Relaxed structures from a DFT study of an O vacancy in amorphous In-Ga-Zn oxide (In:Ga:Zn = 3:1:2)

They can include metastable forms and reference structures, such as a clean host or a free molecule. Learned potentials proposed many of the starting structures, and made any amorphous part.

A periodic cell (Ga12In36O95Zn24, charge +2), relaxed in r2SCAN:
167
Lattice="12.8884 0 0 0 12.8884 0 0 0 12.8884" pbc="T T T"
In 1.483 5.461 0.028
Zn 3.526 1.328 0.137
In 10.574 2.097 0.074
O 9.844 10.404 0.092
In 0.699 12.444 0.138
In 9.162 5.158 0.192
O 10.539 6.883 0.309
O 9.324 0.212 0.464
O 4.457 2.974 0.49
In 6.561 3.06 0.591
O 8.646 2.762 0.836
O 0.482 7.186 0.995
O 1.994 1.063 1.236
O 4.78 10.484 1.159
Zn 10.717 11.58 1.324
O 7.991 7.615 1.393
In 6.433 9.135 1.418
Ga 5.662 12.283 1.385
O 0.348 4.521 1.499
O 5.055 7.425 1.536
In 1.327 9.029 1.454
In 0.317 2.402 1.629
O 1.669 11.05 1.561
O 7.367 11.447 1.557
Zn 6.53 6.074 1.676
O 12.257 12.637 1.845
Ga 8.451 1.216 1.87
O 6.573 1.154 1.954
In 11.809 6.094 1.983
O 9.828 5.226 2.204
O 11.163 2.311 2.311
O 6.088 4.27 2.328
Zn 4.235 3.706 2.368
O 3.031 5.156 2.636
O 4.562 12.484 2.914
Zn 2.921 0.971 2.971
O 2.734 8.761 3.122
In 9.066 7.022 3.23
O 11.073 7.614 3.244
In 4.101 10.416 3.224
O 10.336 11.048 3.188
In 0.598 11.746 3.333
O 9.052 0.445 3.394
O 6.17 9.75 3.377
O 1.232 2.51 3.511
In 3.73 6.9 3.492
O 0.11 9.727 3.516
In 8.273 11.086 3.523
Zn 10.993 0.678 3.595
O 8.349 3.143 3.72
O 7.102 6.444 3.687
O 4.18 2.263 3.802
In 10.32 3.815 3.774
In 1.33 4.63 3.776
O 12.158 4.982 3.947
In 5.821 0.899 3.99
O 8.775 9.018 4.223
In 6.898 4.396 4.345
In 10.973 9.458 4.361
O 2.159 12.745 4.357
O 1.746 6.628 4.589
In 6.743 8.36 4.785
O 7.098 12.235 4.79
O 12.383 0.032 4.86
Zn 8.483 1.606 4.939
O 9.767 5.723 5.032
Zn 11.565 6.491 5.003
In 1.257 8.717 4.95
O 10.346 2.098 5.238
O 4.766 7.484 5.213
In 0.937 1.629 5.34
O 5.08 4.706 5.279
O 3.851 10.377 5.281
Zn 3.836 3.257 5.493
O 6.661 2 5.583
O 2.08 4.019 5.735
O 12.097 8.139 5.778
O 1.155 10.548 6.272
In 2.962 11.908 6.255
O 7.251 7.216 6.42
Zn 4.157 8.875 6.437
O 6.652 9.817 6.39
O 10.876 10.502 6.506
Ga 6.639 11.618 6.48
In 2.17 6.016 6.587
Zn 8.868 6.155 6.642
O 12.65 2.734 6.724
O 5.113 12.717 6.737
O 7.543 4.607 6.767
O 2.262 8.148 6.774
In 12.552 11.912 6.82
In 5.714 5.858 6.874
O 1.669 0.53 6.966
Ga 10.927 2.128 6.964
Ga 5.738 1.542 7.127
O 4.156 2.483 7.365
Zn 11.055 8.665 7.398
Zn 9.753 11.698 7.535
O 11.16 0.411 7.71
O 0.574 5.486 7.802
O 7.902 12.079 7.766
O 3.799 5.857 7.95
O 9.438 7.602 7.999
In 7.137 8.54 8.008
O 9.836 3.097 8.062
Ga 0.52 3.682 8.093
In 1.154 9.356 8.109
Ga 8.048 3.547 8.154
O 4.867 9.022 8.267
O 6.79 2.193 8.52
O 2.976 11.627 8.533
In 2.791 1.126 8.665
Zn 3.753 4.061 8.666
O 6.248 6.635 8.842
O 12.371 8.365 8.841
O 0.077 11.064 8.887
O 2.081 3.157 9.011
Zn 12.737 6.457 9.25
Zn 4.378 7.344 9.288
Ga 3.912 10.245 9.302
O 10.162 11.486 9.534
O 12.292 3.336 9.554
O 2.605 8.9 9.618
Zn 8.185 11.303 9.609
O 7.65 9.478 9.695
O 0.858 0.831 9.779
O 8.224 4.374 9.796
Ga 9.661 7.235 9.8
In 11.475 0.33 9.877
O 4.515 1.066 9.958
O 10.996 5.971 10.004
Ga 5.799 2.402 10.104
In 10.338 3.898 10.09
Zn 1.398 11.846 10.083
O 5.029 4.104 10.246
In 11.636 10.238 10.523
In 6.759 5.713 10.677
O 10.118 1.676 10.793
O 4.84 10.65 10.819
In 0.768 2.582 10.909
O 10.425 8.575 10.878
Zn 6.232 9.222 10.959
Zn 5.462 12.525 11
O 0.831 6.529 11.081
O 8.448 6.879 11.163
O 5.233 7.521 11.198
Zn 1.706 8.414 11.224
O 7.52 12.215 11.238
Zn 8.39 1.082 11.32
O 12.159 12.041 11.491
O 6.8 2.094 11.571
O 2.271 11.927 11.739
Zn 3.899 4.093 11.865
In 11.99 7.393 11.868
O 0.091 9.263 11.911
O 2.038 3.554 12.108
O 10.63 4.058 12.172
O 3.446 5.832 12.534
O 7.322 9.656 12.487
O 12.626 1.715 12.594
In 9.081 8.421 12.597
Zn 3.554 10.772 12.56
O 7.064 5.08 12.745
Ga 4.194 7.444 12.757
O 2.882 8.761 12.762
Ga 8.282 11.386 12.776
O 4.827 12.871 12.774

A periodic cell (Ga12In36O95Zn24, charge +2), relaxed in HSE06:
167
Lattice="12.8884 0 0 0 12.8884 0 0 0 12.8884" pbc="T T T"
In 10.598 2.076 0.092
O 9.813 10.379 0.072
In 0.669 12.467 0.142
Zn 3.522 1.323 0.156
In 9.198 5.109 0.224
O 10.527 6.863 0.284
O 9.32 0.198 0.45
O 4.468 2.971 0.489
In 6.573 3.053 0.592
O 8.654 2.732 0.85
O 0.47 7.215 0.978
O 4.763 10.483 1.182
O 1.991 1.085 1.272
Zn 10.688 11.543 1.319
O 7.993 7.635 1.392
In 6.409 9.124 1.402
Ga 5.651 12.272 1.4
O 0.35 4.552 1.459
O 5.052 7.426 1.499
In 1.339 9.032 1.451
O 1.597 11.047 1.532
O 7.359 11.449 1.548
In 0.348 2.455 1.636
Zn 6.537 6.091 1.646
O 12.216 12.617 1.848
Ga 8.442 1.165 1.854
O 6.572 1.145 1.967
In 11.826 6.111 1.974
O 9.857 5.24 2.209
O 11.199 2.336 2.302
O 6.094 4.28 2.299
Zn 4.244 3.705 2.372
O 3.047 5.146 2.713
O 4.568 12.471 2.938
Zn 2.933 0.962 3
O 2.727 8.788 3.107
In 9.075 7.036 3.217
O 11.072 7.628 3.216
O 10.28 11.004 3.165
In 4.135 10.402 3.255
In 0.581 11.744 3.312
O 9.059 0.465 3.4
O 6.184 9.718 3.362
O 1.211 2.543 3.55
In 3.684 6.929 3.486
In 8.243 11.036 3.515
Zn 11.003 0.702 3.561
O 0.104 9.746 3.551
O 8.376 3.206 3.749
O 7.12 6.453 3.66
O 4.2 2.255 3.814
In 10.347 3.84 3.776
In 1.348 4.646 3.841
O 12.181 5.005 3.924
In 5.835 0.881 4.001
O 8.765 8.992 4.245
In 6.902 4.432 4.29
In 10.963 9.457 4.346
O 2.124 12.729 4.345
O 1.733 6.665 4.607
In 6.729 8.325 4.78
O 7.07 12.174 4.757
O 12.364 0.017 4.858
Zn 8.518 1.655 4.926
O 9.78 5.748 5.022
Zn 11.57 6.51 4.978
In 1.241 8.735 4.97
O 10.383 2.143 5.235
O 4.747 7.506 5.158
In 0.908 1.583 5.327
O 5.161 4.681 5.324
O 3.818 10.378 5.287
Zn 3.867 3.267 5.506
O 6.697 1.941 5.588
O 2.143 4.092 5.76
O 12.078 8.161 5.759
O 1.143 10.559 6.298
In 2.95 11.909 6.259
O 7.223 7.191 6.42
Zn 4.168 8.866 6.437
O 6.585 9.781 6.39
O 10.854 10.511 6.491
Ga 6.623 11.588 6.456
In 2.202 6.053 6.609
Zn 8.873 6.152 6.636
O 12.688 2.734 6.729
O 5.121 12.708 6.723
O 7.602 4.594 6.841
O 2.25 8.166 6.785
In 12.518 11.885 6.808
O 1.718 0.56 6.942
In 5.781 5.777 6.937
Ga 10.961 2.139 6.961
Ga 5.768 1.518 7.132
O 4.201 2.478 7.371
Zn 11.031 8.673 7.379
Zn 9.746 11.717 7.529
O 11.173 0.413 7.697
O 7.887 12.049 7.733
O 0.626 5.487 7.824
O 3.844 5.847 7.955
O 9.418 7.617 7.99
In 7.128 8.524 7.996
O 9.873 3.064 8.093
Ga 0.558 3.684 8.098
In 1.115 9.362 8.109
Ga 8.09 3.508 8.199
O 4.828 8.99 8.298
O 6.81 2.172 8.535
O 2.996 11.67 8.53
In 2.813 1.118 8.655
Zn 3.771 4.044 8.672
O 12.347 8.355 8.808
O 6.303 6.604 8.862
O 0.048 11.071 8.887
O 2.108 3.132 9.005
Zn 12.711 6.451 9.238
Zn 4.447 7.298 9.295
Ga 3.886 10.254 9.301
O 10.147 11.498 9.526
O 12.331 3.374 9.568
O 2.513 9.024 9.632
Zn 8.165 11.308 9.59
O 7.602 9.494 9.661
O 0.843 0.838 9.757
O 8.255 4.319 9.845
Ga 9.663 7.245 9.783
In 11.468 0.322 9.863
O 4.525 1.071 9.961
O 10.97 5.962 9.979
Ga 5.813 2.394 10.115
In 10.373 3.888 10.107
Zn 1.382 11.857 10.086
O 5.048 4.096 10.265
In 11.609 10.258 10.523
In 6.812 5.675 10.681
O 10.144 1.66 10.813
O 4.816 10.656 10.817
In 0.771 2.555 10.906
O 10.418 8.582 10.866
Zn 6.207 9.222 10.943
Zn 5.45 12.524 11.012
O 0.791 6.561 11.08
O 8.428 6.918 11.121
O 5.208 7.514 11.19
Zn 1.675 8.447 11.228
O 7.519 12.207 11.234
Zn 8.406 1.071 11.355
O 12.151 12.054 11.48
O 6.808 2.084 11.586
O 2.247 11.968 11.757
Zn 3.894 4.104 11.881
In 11.972 7.435 11.876
O 0.052 9.287 11.893
O 2.023 3.571 12.07
O 10.641 4.025 12.183
O 7.295 9.638 12.482
O 12.65 1.717 12.619
O 3.409 5.837 12.555
In 9.056 8.399 12.58
Zn 3.539 10.798 12.563
O 7.121 5.068 12.745
Ga 4.168 7.445 12.739
O 2.868 8.771 12.756
Ga 8.256 11.356 12.762
O 4.817 12.859 12.793
In 1.44 5.47 12.853

A periodic cell (Ga12In36O95Zn24, charge +2), relaxed in r2SCAN:
167
Lattice="12.8884 0 0 0 12.8884 0 0 0 12.8884" pbc="T T T"
O 9.864 10.377 0.041
Zn 3.535 1.229 0.09
In 10.617 2.019 0.067
In 0.742 12.468 0.184
In 9.196 5.021 0.253
O 10.519 6.809 0.299
O 9.342 0.194 0.506
O 4.452 2.913 0.474
In 6.557 2.993 0.574
O 8.667 2.748 0.81
O 0.461 7.164 0.961
O 4.802 10.483 1.107
O 2.029 1.081 1.258
Zn 10.748 11.536 1.287
O 8.001 7.617 1.427
In 1.299 9.017 1.397
In 6.436 9.123 1.424
Ga 5.713 12.259 1.416
O 0.367 4.541 1.486
O 5.084 7.384 1.5
In 0.371 2.447 1.615
O 1.719 11.03 1.59
O 7.398 11.359 1.581
Zn 6.555 6.04 1.661
O 12.27 12.605 1.844
Ga 8.489 1.258 1.933
O 6.621 1.105 2.025
In 11.818 6.089 1.994
O 9.848 5.211 2.246
O 11.207 2.319 2.291
O 6.103 4.221 2.297
Zn 4.249 3.645 2.362
O 3.071 5.11 2.674
O 4.575 12.425 2.924
Zn 2.961 0.955 2.966
O 2.748 8.657 2.985
In 4.013 10.368 3.124
O 10.429 10.954 3.14
In 9.067 7.016 3.258
O 11.072 7.61 3.253
In 0.598 11.719 3.345
O 9.14 0.396 3.4
O 6.03 9.661 3.377
Zn 11.068 0.703 3.536
O 1.249 2.54 3.52
In 3.773 6.866 3.489
O 0.182 9.69 3.54
In 8.395 11.076 3.496
O 8.404 3.071 3.641
O 7.108 6.388 3.692
O 4.216 2.215 3.819
In 10.362 3.818 3.802
In 1.367 4.654 3.819
O 12.198 5.001 3.955
In 5.812 0.787 4.077
In 6.926 4.301 4.296
O 8.741 9.026 4.25
O 2.165 12.742 4.335
In 11.046 9.43 4.391
O 1.808 6.659 4.63
O 12.391 0.045 4.834
In 6.708 8.334 4.764
O 7.183 12.134 4.774
Zn 8.548 1.569 4.922
O 9.804 5.711 5.041
Zn 11.606 6.501 5.023
In 1.447 8.79 4.957
O 10.382 2.132 5.234
O 5.127 4.634 5.25
O 3.513 10.181 5.166
In 0.947 1.638 5.33
O 4.748 7.418 5.277
Zn 3.833 3.235 5.482
O 6.746 1.985 5.555
O 2.109 4.042 5.772
O 12.114 8.139 5.819
In 2.948 11.89 6.188
O 1.093 10.579 6.28
O 7.282 7.229 6.394
O 6.312 9.755 6.441
Ga 6.623 11.55 6.433
O 5.138 12.758 6.429
Zn 4.208 8.895 6.484
O 10.855 10.51 6.491
In 2.199 6.05 6.627
Zn 8.887 6.141 6.639
O 12.667 2.751 6.718
O 7.577 4.593 6.748
In 5.742 5.831 6.808
In 12.53 11.97 6.809
O 1.622 0.512 6.939
O 2.25 8.168 6.889
Ga 10.946 2.155 6.965
Ga 5.768 1.537 7.071
O 4.174 2.428 7.34
Zn 11.017 8.674 7.391
Zn 9.741 11.69 7.544
O 11.107 0.427 7.692
O 7.858 11.974 7.739
O 0.613 5.48 7.838
O 3.853 5.793 7.956
O 9.426 7.592 8.002
In 7.123 8.49 8.012
O 9.859 3.116 8.061
Ga 8.066 3.538 8.145
Ga 0.561 3.67 8.095
In 1.029 9.419 8.076
O 3.221 11.748 8.349
O 4.684 8.897 8.416
O 6.808 2.168 8.487
Zn 3.781 3.983 8.642
In 2.794 1.029 8.661
O 6.343 6.557 8.805
O 12.307 8.395 8.879
O 12.855 11.162 8.871
O 2.11 3.09 8.998
Zn 12.715 6.477 9.228
Zn 4.516 7.156 9.311
Ga 3.871 10.315 9.297
O 12.324 3.298 9.546
Zn 8.165 11.282 9.616
O 10.13 11.475 9.552
O 7.587 9.477 9.665
In 11.53 0.268 9.836
O 0.899 0.758 9.789
O 8.253 4.319 9.806
Ga 9.662 7.2 9.796
O 2.218 9.611 9.797
O 4.545 1.049 9.966
O 11.001 5.942 10.006
Ga 5.827 2.375 10.087
In 10.374 3.854 10.095
O 5.051 4.079 10.248
Zn 1.31 11.719 10.23
In 11.584 10.213 10.562
In 6.805 5.638 10.686
O 10.174 1.612 10.788
O 4.842 10.658 10.811
In 0.802 2.519 10.89
O 10.414 8.533 10.893
O 0.849 6.59 11.039
Zn 6.2 9.202 10.958
Zn 5.493 12.515 11.005
O 8.413 6.894 11.121
O 5.236 7.468 11.181
Zn 1.669 8.448 11.208
O 7.546 12.197 11.25
Zn 8.433 1.053 11.316
O 6.859 2.095 11.54
O 12.26 11.994 11.476
O 2.36 12.067 11.798
Zn 3.899 4.053 11.867
In 11.982 7.371 11.888
O 0.046 9.259 12.007
O 2.02 3.563 12.079
O 10.679 3.99 12.177
O 3.445 5.803 12.53
O 7.323 9.621 12.473
Zn 3.573 10.758 12.52
O 12.678 1.673 12.607
In 9.064 8.362 12.602
Ga 4.192 7.415 12.745
O 2.895 8.752 12.71
O 4.965 0.023 12.793
O 7.108 5.037 12.754
Ga 8.292 11.349 12.779
In 1.472 5.463 12.869

A periodic cell (Ga12In36O95Zn24, charge +2), relaxed in HSE06:
167
Lattice="12.8884 0 0 0 12.8884 0 0 0 12.8884" pbc="T T T"
O 9.835 10.348 0.023
Zn 3.525 1.248 0.115
In 10.63 2.021 0.08
In 0.705 12.481 0.184
In 9.222 5.013 0.256
O 10.519 6.808 0.27
O 9.341 0.164 0.461
O 4.466 2.921 0.475
In 6.573 3.001 0.581
O 8.669 2.701 0.832
O 0.46 7.209 0.955
O 4.785 10.468 1.159
O 2.016 1.098 1.29
Zn 10.717 11.496 1.285
O 0.35 4.561 1.418
O 8.007 7.624 1.407
In 1.346 9.015 1.448
In 6.421 9.103 1.406
Ga 5.692 12.243 1.427
O 5.08 7.392 1.483
In 0.385 2.484 1.627
Zn 6.557 6.057 1.636
O 1.647 11.031 1.557
O 7.391 11.379 1.559
O 12.231 12.58 1.844
Ga 8.468 1.153 1.866
O 6.605 1.096 2.008
In 11.836 6.099 1.974
O 9.874 5.222 2.228
O 11.231 2.33 2.28
O 6.104 4.24 2.278
Zn 4.253 3.657 2.364
O 3.073 5.107 2.748
Zn 2.968 0.94 2.992
O 2.761 8.697 3.041
O 4.585 12.418 2.954
O 10.352 10.932 3.127
In 9.082 7.023 3.231
O 11.077 7.617 3.217
In 4.097 10.354 3.205
In 0.593 11.718 3.322
O 9.118 0.418 3.389
O 6.116 9.656 3.369
Zn 11.052 0.702 3.513
In 3.729 6.881 3.522
In 8.332 11.018 3.494
O 1.221 2.563 3.555
O 0.173 9.707 3.56
O 8.415 3.167 3.702
O 7.128 6.41 3.665
O 4.226 2.215 3.823
In 10.379 3.834 3.787
In 1.378 4.653 3.889
O 12.217 5.013 3.918
In 5.833 0.798 4.064
In 6.92 4.362 4.264
O 8.754 8.989 4.261
O 2.138 12.727 4.334
In 11.025 9.433 4.361
O 1.787 6.676 4.658
O 7.142 12.1 4.746
O 12.375 0.016 4.828
In 6.721 8.303 4.772
Zn 8.563 1.624 4.895
O 9.819 5.73 5.025
Zn 11.605 6.514 4.983
In 1.375 8.777 4.994
O 10.413 2.15 5.218
O 4.754 7.437 5.245
O 3.59 10.232 5.215
In 0.912 1.586 5.316
O 5.178 4.634 5.287
Zn 3.864 3.241 5.496
O 6.756 1.934 5.564
O 2.161 4.093 5.799
O 12.106 8.156 5.778
In 2.949 11.9 6.207
O 1.11 10.571 6.301
O 7.267 7.193 6.4
O 6.375 9.729 6.44
Ga 6.624 11.534 6.423
Zn 4.213 8.882 6.487
O 10.853 10.514 6.474
O 5.147 12.731 6.484
Zn 8.893 6.123 6.628
O 12.691 2.749 6.712
In 2.218 6.065 6.656
O 7.604 4.585 6.815
In 12.521 11.933 6.799
O 1.65 0.524 6.926
In 5.78 5.787 6.864
O 2.241 8.172 6.888
Ga 10.968 2.153 6.951
Ga 5.786 1.508 7.085
O 4.205 2.423 7.346
Zn 11.021 8.679 7.368
Zn 9.747 11.707 7.529
O 11.138 0.424 7.678
O 7.867 11.981 7.709
O 0.653 5.47 7.868
O 3.882 5.792 7.963
O 9.415 7.611 7.99
In 7.165 8.474 8.002
O 9.872 3.072 8.072
Ga 0.579 3.66 8.097
In 1.037 9.415 8.095
Ga 8.085 3.498 8.175
O 4.677 8.918 8.414
O 3.198 11.761 8.372
O 6.814 2.146 8.506
Zn 3.79 3.975 8.648
In 2.799 1.031 8.659
O 6.361 6.562 8.827
O 12.312 8.374 8.831
O 12.844 11.144 8.866
O 2.123 3.073 8.989
Zn 12.698 6.465 9.234
Zn 4.538 7.178 9.309
Ga 3.863 10.326 9.303
O 10.121 11.489 9.537
O 12.341 3.296 9.551
O 7.552 9.499 9.642
Zn 8.147 11.297 9.585
In 11.515 0.277 9.824
O 0.888 0.766 9.772
O 8.261 4.271 9.838
Ga 9.681 7.197 9.775
O 2.226 9.595 9.79
O 10.971 5.904 9.936
O 4.541 1.058 9.973
Ga 5.832 2.37 10.101
In 10.387 3.837 10.093
Zn 1.285 11.737 10.234
O 5.067 4.076 10.261
In 11.559 10.237 10.541
In 6.839 5.62 10.677
O 10.182 1.604 10.803
O 4.819 10.667 10.823
In 0.798 2.5 10.889
O 10.422 8.531 10.871
Zn 6.178 9.207 10.941
Zn 5.478 12.524 11.023
O 0.807 6.621 11.054
O 8.41 6.913 11.081
O 5.214 7.473 11.187
Zn 1.657 8.491 11.231
O 7.536 12.188 11.24
Zn 8.436 1.044 11.344
O 12.239 12.017 11.455
O 6.844 2.07 11.565
O 2.318 12.076 11.814
Zn 3.899 4.072 11.88
In 11.988 7.45 11.923
O 2.014 3.58 12.031
O 0.023 9.311 11.95
O 10.661 3.97 12.17
O 7.3 9.604 12.469
O 12.688 1.686 12.626
O 3.414 5.809 12.561
In 9.045 8.347 12.57
Zn 3.563 10.796 12.552
O 7.152 5.031 12.745
Ga 4.173 7.418 12.742
O 2.882 8.758 12.733
In 1.436 5.47 12.807
Ga 8.269 11.318 12.754
O 4.901 12.863 12.815

A periodic cell (Ga12In36O95Zn24), relaxed in r2SCAN:
167
Lattice="12.8884 0 0 0 12.8884 0 0 0 12.8884" pbc="T T T"
In 1.36 5.507 0.044
In 10.535 2.024 0.06
Zn 3.501 1.304 0.159
O 9.768 10.315 0.173
In 0.593 12.366 0.159
In 9.192 5.055 0.261
O 9.082 0.333 0.385
O 10.538 6.87 0.359
O 12.671 9.779 0.407
O 4.386 3.002 0.457
In 6.505 3.06 0.557
O 8.622 2.863 0.816
O 0.496 7.159 1.137
O 4.816 10.482 1.122
O 1.965 1.047 1.248
Zn 11.197 10.756 1.368
Ga 5.678 12.272 1.431
O 0.275 4.501 1.506
O 5.06 7.353 1.519
O 7.967 7.598 1.478
In 6.41 9.127 1.475
In 0.326 2.406 1.605
O 7.353 11.371 1.629
Zn 6.55 6.048 1.699
In 1.361 9.067 1.653
O 12.331 12.386 1.886
O 6.555 1.154 2.002
Ga 8.42 1.376 1.961
O 2.109 11.025 2.027
In 11.766 6.054 2.056
O 11.157 2.218 2.245
O 6.066 4.235 2.316
O 9.802 5.186 2.283
Zn 4.205 3.664 2.374
O 3.002 5.125 2.63
Zn 2.928 0.954 2.959
O 4.573 12.461 2.953
O 2.814 8.54 3.131
In 3.938 10.405 3.132
O 10.487 10.931 3.19
O 9.128 0.361 3.315
Zn 11.07 0.422 3.305
In 9.028 7 3.313
O 11.034 7.595 3.312
O 5.961 9.664 3.42
O 1.195 2.541 3.509
In 8.422 11.11 3.472
In 0.713 11.72 3.488
O 8.335 2.961 3.594
In 3.82 6.75 3.614
O 0.201 9.668 3.607
O 7.068 6.37 3.749
O 4.173 2.253 3.806
In 10.318 3.722 3.793
In 1.319 4.64 3.818
O 12.138 4.954 3.994
In 5.782 0.84 4.063
In 6.897 4.256 4.324
O 8.711 9.054 4.25
O 2.194 0.002 4.46
In 11.052 9.409 4.466
O 1.787 6.589 4.711
O 12.369 0.085 4.797
In 6.696 8.374 4.803
O 7.233 12.211 4.797
Zn 8.512 1.445 4.915
In 1.521 8.763 4.977
O 9.744 5.673 5.081
Zn 11.55 6.45 5.076
O 5.04 4.697 5.185
O 3.507 10.217 5.219
O 10.273 2.147 5.271
In 0.92 1.724 5.379
O 4.751 7.438 5.381
Zn 3.79 3.252 5.486
O 6.692 2.03 5.56
O 2.028 3.984 5.79
O 12.057 8.087 5.887
O 1.056 10.597 6.221
In 2.923 11.933 6.233
O 7.285 7.252 6.419
Ga 6.584 11.579 6.414
O 5.091 12.769 6.426
Zn 4.207 8.949 6.535
O 6.309 9.78 6.493
O 10.79 10.532 6.482
O 12.578 2.837 6.745
O 7.483 4.601 6.746
In 2.107 6.011 6.709
Zn 8.846 6.132 6.681
In 5.681 5.88 6.786
In 12.493 12.021 6.755
O 2.22 8.152 6.926
O 1.51 0.527 6.999
Ga 10.869 2.194 6.974
Ga 5.704 1.548 7.072
O 4.103 2.432 7.339
Zn 10.902 8.671 7.362
Zn 9.661 11.783 7.458
O 11.064 0.462 7.676
O 7.785 12.079 7.717
O 3.816 5.787 7.971
In 0.974 9.421 8.016
O 9.742 3.095 8.078
O 0.611 5.504 8.053
O 9.349 7.667 8.085
In 7.152 8.491 8.062
Ga 7.961 3.543 8.155
Ga 0.458 3.679 8.184
O 3.142 11.748 8.386
O 6.716 2.17 8.502
O 4.609 8.92 8.469
In 2.713 1.028 8.704
Zn 3.714 3.974 8.653
O 12.812 11.172 8.741
O 6.306 6.59 8.817
O 12.208 8.479 8.878
O 2.035 3.088 9.048
Zn 4.482 7.162 9.33
Ga 3.787 10.325 9.342
Zn 12.619 6.557 9.404
O 9.986 11.568 9.449
O 12.22 3.137 9.577
Zn 8.016 11.385 9.579
O 10.879 5.794 9.685
O 7.53 9.551 9.696
In 11.46 0.34 9.828
O 8.132 4.296 9.831
O 2.099 9.598 9.825
O 0.875 0.713 9.867
Ga 9.734 7.179 9.857
O 4.467 1.052 10.002
Ga 5.744 2.392 10.107
In 10.27 3.805 10.092
In 11.392 10.213 10.134
Zn 1.191 11.659 10.237
O 4.966 4.092 10.258
In 6.772 5.686 10.702
O 10.071 1.611 10.796
In 0.744 2.481 10.946
O 4.752 10.677 10.852
O 10.544 8.527 10.989
Zn 6.153 9.267 11.003
Zn 5.443 12.537 11.046
O 8.446 6.904 11.142
O 0.603 6.886 11.21
O 5.215 7.5 11.212
Zn 1.924 8.278 11.157
O 12.187 11.805 11.3
O 7.454 12.165 11.282
Zn 8.334 1.035 11.429
O 6.755 2.093 11.57
Zn 3.781 4.113 11.846
O 2.186 11.872 11.873
O 1.897 3.622 12.114
O 10.652 4.001 12.161
O 3.272 5.921 12.33
In 12.089 7.961 12.418
O 7.28 9.623 12.518
O 12.59 1.548 12.606
In 8.992 8.356 12.631
Zn 3.554 10.774 12.599
O 4.835 0.004 12.827
O 7.08 5.093 12.759
Ga 4.176 7.416 12.791
O 2.842 8.754 12.772
Ga 8.306 11.416 12.864
